Relaxed structures from a DFT study of MoOCl4 adsorbed on diamond(100)-(2×1), with one H on each dimer atom

They can include metastable forms and reference structures, such as a clean host or a free molecule. Learned potentials proposed many of the starting structures, and made any amorphous part.

A slab (C128Cl4H32MoO), relaxed in r2SCAN+rVV10 with the first 64 atoms held:
166
Lattice="10.0616 0 0 0 10.0616 0 0 0 29" pbc="T T F"
H 0 0.053 5.001
H 2.515 0.054 5
H 5.031 0.055 5
H 7.546 0.054 5
H 0 2.539 5.028
H 2.516 2.54 5.028
H 5.031 2.541 5.029
H 7.546 2.54 5.028
H 0 5.085 5
H 2.516 5.085 5
H 5.031 5.085 5.001
H 7.546 5.085 5
H 0 7.57 5.028
H 2.517 7.57 5.029
H 5.031 7.57 5.028
H 7.545 7.57 5.029
C 0 0.473 6.012
C 2.515 0.473 6.011
C 5.031 0.474 6.012
C 7.546 0.473 6.011
C 0 2.096 6.029
C 2.515 2.097 6.029
C 5.031 2.097 6.03
C 7.546 2.097 6.029
C 0 5.504 6.012
C 2.515 5.504 6.012
C 5.031 5.504 6.012
C 7.546 5.504 6.012
C 0 7.127 6.03
C 2.516 7.127 6.03
C 5.031 7.127 6.029
C 7.546 7.127 6.03
C 1.258 0.11 6.818
C 3.773 0.11 6.818
C 6.288 0.11 6.818
C 8.804 0.11 6.818
C 1.258 2.446 6.843
C 3.773 2.446 6.844
C 6.289 2.446 6.844
C 8.804 2.446 6.843
C 1.258 5.141 6.818
C 3.773 5.141 6.819
C 6.288 5.141 6.819
C 8.804 5.141 6.818
C 1.258 7.477 6.843
C 3.774 7.477 6.843
C 6.288 7.477 6.843
C 8.804 7.477 6.843
C 1.258 3.808 7.638
C 3.773 3.808 7.638
C 6.289 3.808 7.638
C 8.804 3.808 7.638
C 1.258 8.839 7.638
C 3.773 8.839 7.638
C 6.288 8.839 7.638
C 8.804 8.839 7.638
C 1.258 1.258 7.823
C 3.773 1.258 7.823
C 6.288 1.258 7.823
C 8.804 1.258 7.823
C 1.258 6.289 7.823
C 3.773 6.289 7.824
C 6.288 6.289 7.824
C 8.804 6.289 7.823
C 0 3.808 8.563
C 2.515 3.808 8.563
C 5.031 3.808 8.563
C 7.546 3.808 8.563
C 0 8.838 8.562
C 2.515 8.838 8.562
C 5.031 8.838 8.563
C 7.546 8.838 8.562
C 0 1.259 8.674
C 2.515 1.258 8.674
C 5.031 1.259 8.674
C 7.546 1.259 8.674
C 0 6.29 8.674
C 2.515 6.29 8.675
C 5.031 6.29 8.675
C 7.546 6.291 8.675
C 0 2.556 9.455
C 2.515 2.557 9.455
C 5.031 2.556 9.455
C 7.546 2.556 9.454
C 0 7.586 9.455
C 2.515 7.587 9.455
C 5.031 7.587 9.455
C 7.546 7.587 9.455
C 0 0.008 9.568
C 2.515 0.007 9.568
C 5.031 0.008 9.568
C 7.546 0.007 9.567
C 0 5.039 9.568
C 2.515 5.039 9.569
C 5.031 5.039 9.569
C 7.546 5.039 9.568
C 1.258 2.555 10.305
C 3.773 2.555 10.305
C 6.289 2.556 10.304
C 8.804 2.556 10.305
C 1.258 7.588 10.306
C 3.773 7.588 10.306
C 6.289 7.588 10.306
C 8.804 7.588 10.306
C 1.258 0.007 10.493
C 3.773 0.007 10.493
C 6.289 0.008 10.492
C 8.804 0.008 10.492
C 1.258 5.039 10.494
C 3.773 5.039 10.494
C 6.289 5.039 10.493
C 8.804 5.039 10.493
C 1.258 1.37 11.286
C 3.774 1.371 11.286
C 6.289 1.371 11.285
C 8.804 1.371 11.285
C 1.257 3.705 11.311
C 3.774 3.705 11.311
C 6.289 3.706 11.311
C 8.804 3.706 11.311
C 1.258 6.402 11.288
C 3.773 6.402 11.288
C 6.288 6.402 11.287
C 8.804 6.402 11.287
C 1.258 8.736 11.311
C 3.773 8.736 11.311
C 6.289 8.737 11.311
C 8.804 8.737 11.31
C -0.001 1.719 12.099
C 2.516 1.72 12.101
C 5.032 1.719 12.098
C 7.546 1.72 12.1
C 0 3.341 12.118
C 2.516 3.34 12.114
C 5.032 3.341 12.118
C 7.546 3.342 12.117
C 0 6.752 12.101
C 2.516 6.751 12.104
C 5.032 6.752 12.101
C 7.546 6.751 12.101
C 0 8.374 12.118
C 2.515 8.374 12.119
C 5.031 8.374 12.118
C 7.546 8.374 12.118
H -0.001 1.282 13.099
H 2.516 1.283 13.103
H 5.032 1.281 13.098
H 7.546 1.282 13.102
H 0.001 3.758 13.129
H 2.515 3.773 13.121
H 5.031 3.758 13.129
H 7.546 3.761 13.128
H 0.001 6.311 13.101
H 2.516 6.314 13.106
H 5.03 6.311 13.1
H 7.546 6.311 13.103
H 0.001 8.793 13.128
H 2.515 8.793 13.129
H 5.03 8.793 13.128
H 7.546 8.793 13.128
Cl 0.973 5.175 15.508
Cl 4.132 5.214 15.514
Cl 1.009 2.017 15.655
Cl 4.173 2.055 15.665
Mo 2.57 3.637 16.167
O 2.566 3.716 17.813

A slab (C128Cl4H32MoO), relaxed in r2SCAN+rVV10 with the first 64 atoms held:
166
Lattice="10.0616 0 0 0 10.0616 0 0 0 29" pbc="T T F"
H 0 0.053 5.001
H 2.515 0.054 5
H 5.031 0.055 5
H 7.546 0.054 5
H 0 2.539 5.028
H 2.516 2.54 5.028
H 5.031 2.541 5.029
H 7.546 2.54 5.028
H 0 5.085 5
H 2.516 5.085 5
H 5.031 5.085 5.001
H 7.546 5.085 5
H 0 7.57 5.028
H 2.517 7.57 5.029
H 5.031 7.57 5.028
H 7.545 7.57 5.029
C 0 0.473 6.012
C 2.515 0.473 6.011
C 5.031 0.474 6.012
C 7.546 0.473 6.011
C 0 2.096 6.029
C 2.515 2.097 6.029
C 5.031 2.097 6.03
C 7.546 2.097 6.029
C 0 5.504 6.012
C 2.515 5.504 6.012
C 5.031 5.504 6.012
C 7.546 5.504 6.012
C 0 7.127 6.03
C 2.516 7.127 6.03
C 5.031 7.127 6.029
C 7.546 7.127 6.03
C 1.258 0.11 6.818
C 3.773 0.11 6.818
C 6.288 0.11 6.818
C 8.804 0.11 6.818
C 1.258 2.446 6.843
C 3.773 2.446 6.844
C 6.289 2.446 6.844
C 8.804 2.446 6.843
C 1.258 5.141 6.818
C 3.773 5.141 6.819
C 6.288 5.141 6.819
C 8.804 5.141 6.818
C 1.258 7.477 6.843
C 3.774 7.477 6.843
C 6.288 7.477 6.843
C 8.804 7.477 6.843
C 1.258 3.808 7.638
C 3.773 3.808 7.638
C 6.289 3.808 7.638
C 8.804 3.808 7.638
C 1.258 8.839 7.638
C 3.773 8.839 7.638
C 6.288 8.839 7.638
C 8.804 8.839 7.638
C 1.258 1.258 7.823
C 3.773 1.258 7.823
C 6.288 1.258 7.823
C 8.804 1.258 7.823
C 1.258 6.289 7.823
C 3.773 6.289 7.824
C 6.288 6.289 7.824
C 8.804 6.289 7.823
C 0 3.808 8.562
C 2.516 3.808 8.563
C 5.031 3.808 8.563
C 7.546 3.808 8.562
C 0 8.839 8.563
C 2.515 8.839 8.563
C 5.031 8.839 8.563
C 7.546 8.839 8.563
C 0 1.259 8.674
C 2.516 1.259 8.674
C 5.03 1.259 8.674
C 7.546 1.259 8.674
C 0 6.29 8.674
C 2.515 6.29 8.675
C 5.031 6.29 8.675
C 7.546 6.29 8.674
C 0 2.556 9.454
C 2.516 2.556 9.455
C 5.031 2.556 9.455
C 7.546 2.556 9.454
C 0 7.587 9.455
C 2.515 7.587 9.456
C 5.031 7.587 9.456
C 7.546 7.587 9.455
C 0 0.008 9.567
C 2.515 0.008 9.568
C 5.031 0.008 9.568
C 7.546 0.008 9.567
C 0 5.039 9.568
C 2.515 5.039 9.568
C 5.031 5.039 9.568
C 7.546 5.039 9.568
C 1.258 2.557 10.304
C 3.773 2.557 10.306
C 6.288 2.557 10.304
C 8.804 2.557 10.303
C 1.258 7.588 10.306
C 3.773 7.588 10.306
C 6.289 7.588 10.306
C 8.804 7.588 10.306
C 1.258 0.008 10.493
C 3.773 0.008 10.493
C 6.289 0.008 10.493
C 8.804 0.008 10.493
C 1.258 5.039 10.493
C 3.773 5.038 10.494
C 6.289 5.039 10.493
C 8.804 5.039 10.493
C 1.258 1.372 11.286
C 3.773 1.371 11.288
C 6.289 1.372 11.286
C 8.804 1.372 11.284
C 1.258 3.705 11.309
C 3.773 3.706 11.311
C 6.289 3.705 11.309
C 8.804 3.705 11.308
C 1.257 6.402 11.287
C 3.773 6.402 11.288
C 6.289 6.402 11.288
C 8.804 6.402 11.287
C 1.257 8.737 11.311
C 3.773 8.737 11.311
C 6.289 8.737 11.311
C 8.804 8.737 11.311
C 0 1.721 12.098
C 2.515 1.721 12.101
C 5.031 1.721 12.101
C 7.547 1.721 12.098
C 0 3.343 12.115
C 2.515 3.343 12.117
C 5.032 3.343 12.117
C 7.547 3.343 12.115
C 0 6.752 12.102
C 2.515 6.752 12.101
C 5.031 6.752 12.101
C 7.547 6.752 12.102
C 0 8.375 12.119
C 2.515 8.375 12.118
C 5.031 8.375 12.118
C 7.546 8.375 12.119
H 0.002 1.277 13.097
H 2.511 1.285 13.104
H 5.035 1.285 13.104
H 7.545 1.277 13.097
H 0.003 3.768 13.121
H 2.511 3.76 13.128
H 5.035 3.76 13.128
H 7.544 3.767 13.122
H 2.514 6.311 13.103
H 5.032 6.311 13.103
H 7.548 6.31 13.103
H 10.06 6.31 13.103
H 2.514 8.795 13.127
H 5.032 8.795 13.127
H 7.548 8.797 13.128
H 10.06 8.797 13.127
Cl 8.84 0.259 15.558
Cl 1.026 2.487 15.63
Cl 6.596 2.487 15.647
Cl 8.84 4.718 15.577
Mo 8.844 2.487 16.186
O 8.85 2.481 17.834

A slab (C128Cl4H32MoO), relaxed in r2SCAN+rVV10 with the first 64 atoms held:
166
Lattice="10.0616 0 0 0 10.0616 0 0 0 29" pbc="T T F"
H 0 0.053 5.001
H 2.515 0.054 5
H 5.031 0.055 5
H 7.546 0.054 5
H 0 2.539 5.028
H 2.516 2.54 5.028
H 5.031 2.541 5.029
H 7.546 2.54 5.028
H 0 5.085 5
H 2.516 5.085 5
H 5.031 5.085 5.001
H 7.546 5.085 5
H 0 7.57 5.028
H 2.517 7.57 5.029
H 5.031 7.57 5.028
H 7.545 7.57 5.029
C 0 0.473 6.012
C 2.515 0.473 6.011
C 5.031 0.474 6.012
C 7.546 0.473 6.011
C 0 2.096 6.029
C 2.515 2.097 6.029
C 5.031 2.097 6.03
C 7.546 2.097 6.029
C 0 5.504 6.012
C 2.515 5.504 6.012
C 5.031 5.504 6.012
C 7.546 5.504 6.012
C 0 7.127 6.03
C 2.516 7.127 6.03
C 5.031 7.127 6.029
C 7.546 7.127 6.03
C 1.258 0.11 6.818
C 3.773 0.11 6.818
C 6.288 0.11 6.818
C 8.804 0.11 6.818
C 1.258 2.446 6.843
C 3.773 2.446 6.844
C 6.289 2.446 6.844
C 8.804 2.446 6.843
C 1.258 5.141 6.818
C 3.773 5.141 6.819
C 6.288 5.141 6.819
C 8.804 5.141 6.818
C 1.258 7.477 6.843
C 3.774 7.477 6.843
C 6.288 7.477 6.843
C 8.804 7.477 6.843
C 1.258 3.808 7.638
C 3.773 3.808 7.638
C 6.289 3.808 7.638
C 8.804 3.808 7.638
C 1.258 8.839 7.638
C 3.773 8.839 7.638
C 6.288 8.839 7.638
C 8.804 8.839 7.638
C 1.258 1.258 7.823
C 3.773 1.258 7.823
C 6.288 1.258 7.823
C 8.804 1.258 7.823
C 1.258 6.289 7.823
C 3.773 6.289 7.824
C 6.288 6.289 7.824
C 8.804 6.289 7.823
C 0 3.808 8.562
C 2.516 3.808 8.563
C 5.031 3.808 8.563
C 7.546 3.808 8.563
C 0 8.839 8.562
C 2.516 8.839 8.563
C 5.03 8.839 8.563
C 7.546 8.839 8.562
C 0 1.259 8.674
C 2.516 1.259 8.674
C 5.03 1.259 8.674
C 7.546 1.259 8.674
C 0 6.29 8.674
C 2.515 6.29 8.674
C 5.03 6.29 8.675
C 7.546 6.29 8.674
C 0 2.556 9.454
C 2.516 2.556 9.455
C 5.031 2.556 9.455
C 7.546 2.556 9.454
C 0 7.587 9.454
C 2.515 7.587 9.455
C 5.031 7.587 9.455
C 7.546 7.587 9.454
C 0 0.008 9.567
C 2.515 0.008 9.568
C 5.031 0.008 9.568
C 7.546 0.008 9.567
C 0 5.039 9.568
C 2.515 5.039 9.568
C 5.031 5.039 9.568
C 7.546 5.039 9.568
C 1.258 2.557 10.305
C 3.773 2.557 10.306
C 6.288 2.557 10.305
C 8.804 2.557 10.305
C 1.258 7.587 10.305
C 3.773 7.588 10.306
C 6.288 7.587 10.305
C 8.804 7.588 10.305
C 1.258 0.008 10.492
C 3.773 0.008 10.493
C 6.288 0.008 10.492
C 8.804 0.008 10.492
C 1.258 5.039 10.493
C 3.773 5.039 10.494
C 6.289 5.039 10.493
C 8.804 5.039 10.493
C 1.258 1.371 11.286
C 3.773 1.371 11.287
C 6.289 1.371 11.286
C 8.804 1.371 11.286
C 1.258 3.705 11.31
C 3.773 3.706 11.311
C 6.289 3.705 11.31
C 8.804 3.705 11.31
C 1.258 6.402 11.287
C 3.773 6.402 11.288
C 6.289 6.402 11.287
C 8.804 6.403 11.287
C 1.258 8.737 11.309
C 3.773 8.737 11.311
C 6.289 8.737 11.309
C 8.804 8.737 11.309
C 0 1.72 12.099
C 2.515 1.72 12.101
C 5.031 1.72 12.101
C 7.546 1.72 12.099
C 0 3.342 12.117
C 2.515 3.342 12.118
C 5.031 3.342 12.118
C 7.546 3.342 12.117
C 0 6.754 12.101
C 2.515 6.753 12.101
C 5.031 6.753 12.101
C 7.546 6.754 12.101
C 0 8.375 12.115
C 2.515 8.375 12.117
C 5.031 8.375 12.117
C 7.546 8.375 12.115
H 0.006 1.284 13.101
H 2.511 1.28 13.103
H 5.035 1.28 13.103
H 7.541 1.284 13.101
H 2.514 3.76 13.128
H 5.033 3.76 13.128
H 7.548 3.756 13.129
H 10.06 3.756 13.129
H 2.514 6.315 13.103
H 5.033 6.315 13.103
H 7.547 6.319 13.104
H 10.061 6.319 13.104
H 0.006 8.791 13.125
H 2.511 8.795 13.127
H 5.035 8.795 13.127
H 7.54 8.791 13.125
Cl 8.806 2.221 15.64
Cl 8.807 7.798 15.631
Cl 0.975 10.045 15.579
Cl 6.577 10.044 15.579
Mo 8.807 10.039 16.196
O 8.807 10.036 17.844

A slab (C128Cl4H32MoO), relaxed in r2SCAN+rVV10 with the first 64 atoms held:
166
Lattice="10.0616 0 0 0 10.0616 0 0 0 29" pbc="T T F"
H 0 0.053 5.001
H 2.515 0.054 5
H 5.031 0.055 5
H 7.546 0.054 5
H 0 2.539 5.028
H 2.516 2.54 5.028
H 5.031 2.541 5.029
H 7.546 2.54 5.028
H 0 5.085 5
H 2.516 5.085 5
H 5.031 5.085 5.001
H 7.546 5.085 5
H 0 7.57 5.028
H 2.517 7.57 5.029
H 5.031 7.57 5.028
H 7.545 7.57 5.029
C 0 0.473 6.012
C 2.515 0.473 6.011
C 5.031 0.474 6.012
C 7.546 0.473 6.011
C 0 2.096 6.029
C 2.515 2.097 6.029
C 5.031 2.097 6.03
C 7.546 2.097 6.029
C 0 5.504 6.012
C 2.515 5.504 6.012
C 5.031 5.504 6.012
C 7.546 5.504 6.012
C 0 7.127 6.03
C 2.516 7.127 6.03
C 5.031 7.127 6.029
C 7.546 7.127 6.03
C 1.258 0.11 6.818
C 3.773 0.11 6.818
C 6.288 0.11 6.818
C 8.804 0.11 6.818
C 1.258 2.446 6.843
C 3.773 2.446 6.844
C 6.289 2.446 6.844
C 8.804 2.446 6.843
C 1.258 5.141 6.818
C 3.773 5.141 6.819
C 6.288 5.141 6.819
C 8.804 5.141 6.818
C 1.258 7.477 6.843
C 3.774 7.477 6.843
C 6.288 7.477 6.843
C 8.804 7.477 6.843
C 1.258 3.808 7.638
C 3.773 3.808 7.638
C 6.289 3.808 7.638
C 8.804 3.808 7.638
C 1.258 8.839 7.638
C 3.773 8.839 7.638
C 6.288 8.839 7.638
C 8.804 8.839 7.638
C 1.258 1.258 7.823
C 3.773 1.258 7.823
C 6.288 1.258 7.823
C 8.804 1.258 7.823
C 1.258 6.289 7.823
C 3.773 6.289 7.824
C 6.288 6.289 7.824
C 8.804 6.289 7.823
C 0 3.808 8.562
C 2.515 3.808 8.563
C 5.031 3.808 8.563
C 7.546 3.808 8.562
C 0 8.838 8.562
C 2.515 8.838 8.562
C 5.031 8.838 8.562
C 7.546 8.838 8.562
C 0 1.258 8.674
C 2.515 1.258 8.674
C 5.031 1.258 8.674
C 7.546 1.259 8.674
C 0 6.29 8.674
C 2.515 6.29 8.675
C 5.031 6.29 8.675
C 7.546 6.29 8.674
C 0 2.556 9.454
C 2.515 2.556 9.454
C 5.031 2.556 9.454
C 7.546 2.556 9.454
C 0 7.587 9.454
C 2.515 7.587 9.455
C 5.03 7.587 9.455
C 7.546 7.587 9.454
C 0 0.008 9.567
C 2.515 0.008 9.567
C 5.031 0.008 9.567
C 7.546 0.008 9.567
C 0 5.039 9.568
C 2.515 5.039 9.568
C 5.031 5.039 9.568
C 7.546 5.039 9.568
C 1.258 2.555 10.304
C 3.773 2.555 10.304
C 6.289 2.556 10.304
C 8.803 2.556 10.304
C 1.258 7.587 10.305
C 3.773 7.587 10.306
C 6.289 7.587 10.305
C 8.804 7.587 10.305
C 1.258 0.007 10.492
C 3.773 0.007 10.493
C 6.289 0.008 10.492
C 8.804 0.008 10.492
C 1.258 5.038 10.493
C 3.773 5.038 10.493
C 6.289 5.038 10.493
C 8.804 5.038 10.493
C 1.258 1.371 11.285
C 3.773 1.371 11.285
C 6.289 1.371 11.284
C 8.804 1.371 11.284
C 1.257 3.705 11.309
C 3.774 3.705 11.31
C 6.288 3.705 11.31
C 8.804 3.705 11.31
C 1.258 6.403 11.287
C 3.773 6.403 11.287
C 6.288 6.402 11.286
C 8.804 6.402 11.286
C 1.258 8.736 11.31
C 3.773 8.736 11.31
C 6.288 8.737 11.31
C 8.804 8.737 11.309
C -0.001 1.72 12.098
C 2.515 1.72 12.101
C 5.032 1.72 12.098
C 7.546 1.721 12.099
C -0.001 3.341 12.117
C 2.515 3.34 12.113
C 5.031 3.341 12.117
C 7.546 3.343 12.116
C -0.001 6.751 12.1
C 2.515 6.751 12.103
C 5.031 6.751 12.1
C 7.546 6.751 12.1
C 0 8.373 12.117
C 2.515 8.373 12.118
C 5.031 8.373 12.117
C 7.546 8.374 12.117
H 0 1.284 13.099
H 2.515 1.286 13.104
H 5.031 1.284 13.099
H 7.546 1.283 13.101
H 0.002 3.757 13.128
H 2.515 3.773 13.119
H 5.029 3.757 13.128
H 7.546 3.761 13.127
H 0.001 6.311 13.099
H 2.515 6.314 13.105
H 5.029 6.311 13.099
H 7.546 6.311 13.102
H 0.001 8.793 13.127
H 2.515 8.793 13.128
H 5.029 8.793 13.127
H 7.546 8.793 13.126
Cl 0.933 5.227 15.479
Cl 4.099 5.231 15.48
Cl 0.935 2.062 15.635
Cl 4.104 2.066 15.637
Mo 2.518 3.67 16.153
O 2.517 3.753 17.799

A slab (C128Cl4H32MoO), relaxed in r2SCAN+rVV10 with the first 64 atoms held:
166
Lattice="10.0616 0 0 0 10.0616 0 0 0 29" pbc="T T F"
H 0 0.053 5.001
H 2.515 0.054 5
H 5.031 0.055 5
H 7.546 0.054 5
H 0 2.539 5.028
H 2.516 2.54 5.028
H 5.031 2.541 5.029
H 7.546 2.54 5.028
H 0 5.085 5
H 2.516 5.085 5
H 5.031 5.085 5.001
H 7.546 5.085 5
H 0 7.57 5.028
H 2.517 7.57 5.029
H 5.031 7.57 5.028
H 7.545 7.57 5.029
C 0 0.473 6.012
C 2.515 0.473 6.011
C 5.031 0.474 6.012
C 7.546 0.473 6.011
C 0 2.096 6.029
C 2.515 2.097 6.029
C 5.031 2.097 6.03
C 7.546 2.097 6.029
C 0 5.504 6.012
C 2.515 5.504 6.012
C 5.031 5.504 6.012
C 7.546 5.504 6.012
C 0 7.127 6.03
C 2.516 7.127 6.03
C 5.031 7.127 6.029
C 7.546 7.127 6.03
C 1.258 0.11 6.818
C 3.773 0.11 6.818
C 6.288 0.11 6.818
C 8.804 0.11 6.818
C 1.258 2.446 6.843
C 3.773 2.446 6.844
C 6.289 2.446 6.844
C 8.804 2.446 6.843
C 1.258 5.141 6.818
C 3.773 5.141 6.819
C 6.288 5.141 6.819
C 8.804 5.141 6.818
C 1.258 7.477 6.843
C 3.774 7.477 6.843
C 6.288 7.477 6.843
C 8.804 7.477 6.843
C 1.258 3.808 7.638
C 3.773 3.808 7.638
C 6.289 3.808 7.638
C 8.804 3.808 7.638
C 1.258 8.839 7.638
C 3.773 8.839 7.638
C 6.288 8.839 7.638
C 8.804 8.839 7.638
C 1.258 1.258 7.823
C 3.773 1.258 7.823
C 6.288 1.258 7.823
C 8.804 1.258 7.823
C 1.258 6.289 7.823
C 3.773 6.289 7.824
C 6.288 6.289 7.824
C 8.804 6.289 7.823
C 0 3.808 8.563
C 2.515 3.808 8.563
C 5.031 3.808 8.563
C 7.546 3.808 8.563
C 0 8.839 8.562
C 2.515 8.838 8.562
C 5.03 8.839 8.562
C 7.546 8.839 8.562
C 0 1.259 8.674
C 2.515 1.259 8.674
C 5.031 1.259 8.674
C 7.546 1.259 8.674
C 0 6.29 8.674
C 2.515 6.29 8.674
C 5.03 6.29 8.674
C 7.546 6.29 8.674
C 0 2.556 9.455
C 2.515 2.556 9.455
C 5.031 2.556 9.455
C 7.546 2.556 9.455
C 0 7.587 9.454
C 2.515 7.587 9.454
C 5.03 7.587 9.453
C 7.546 7.587 9.453
C 0 0.008 9.568
C 2.515 0.008 9.568
C 5.031 0.008 9.567
C 7.546 0.008 9.567
C 0 5.039 9.568
C 2.515 5.039 9.568
C 5.031 5.039 9.568
C 7.546 5.039 9.567
C 1.258 2.556 10.306
C 3.773 2.556 10.306
C 6.288 2.556 10.305
C 8.804 2.556 10.305
C 1.258 7.587 10.305
C 3.772 7.587 10.303
C 6.288 7.587 10.302
C 8.804 7.587 10.303
C 1.258 0.007 10.493
C 3.773 0.007 10.493
C 6.288 0.008 10.492
C 8.804 0.007 10.492
C 1.258 5.039 10.493
C 3.773 5.039 10.493
C 6.289 5.039 10.492
C 8.804 5.039 10.492
C 1.258 1.371 11.287
C 3.774 1.371 11.287
C 6.288 1.371 11.287
C 8.803 1.371 11.287
C 1.258 3.706 11.31
C 3.774 3.706 11.31
C 6.288 3.706 11.31
C 8.803 3.706 11.31
C 1.258 6.402 11.287
C 3.773 6.403 11.285
C 6.288 6.403 11.283
C 8.804 6.403 11.285
C 1.258 8.737 11.31
C 3.773 8.736 11.308
C 6.288 8.736 11.307
C 8.804 8.736 11.308
C 0 1.721 12.101
C 2.516 1.721 12.101
C 5.031 1.721 12.102
C 7.546 1.721 12.102
C 0 3.344 12.117
C 2.516 3.344 12.117
C 5.031 3.344 12.118
C 7.546 3.344 12.118
C -0.001 6.752 12.1
C 2.516 6.752 12.101
C 5.031 6.752 12.098
C 7.546 6.752 12.098
C -0.001 8.374 12.116
C 2.516 8.374 12.117
C 5.031 8.374 12.114
C 7.546 8.374 12.114
H 2.517 1.281 13.102
H 5.033 1.279 13.102
H 7.544 1.279 13.102
H 10.06 1.281 13.102
H 2.517 3.764 13.126
H 5.033 3.766 13.126
H 7.544 3.766 13.126
H 10.06 3.764 13.126
H 2.52 6.317 13.103
H 5.029 6.309 13.096
H 7.548 6.31 13.096
H 10.057 6.317 13.103
H 2.52 8.79 13.127
H 5.028 8.797 13.12
H 7.549 8.797 13.12
H 10.057 8.79 13.127
Cl 6.282 5.292 15.517
Cl 6.275 9.758 15.536
Cl 4.027 7.519 15.605
Cl 8.531 7.526 15.61
Mo 6.278 7.523 16.164
O 6.277 7.516 17.811
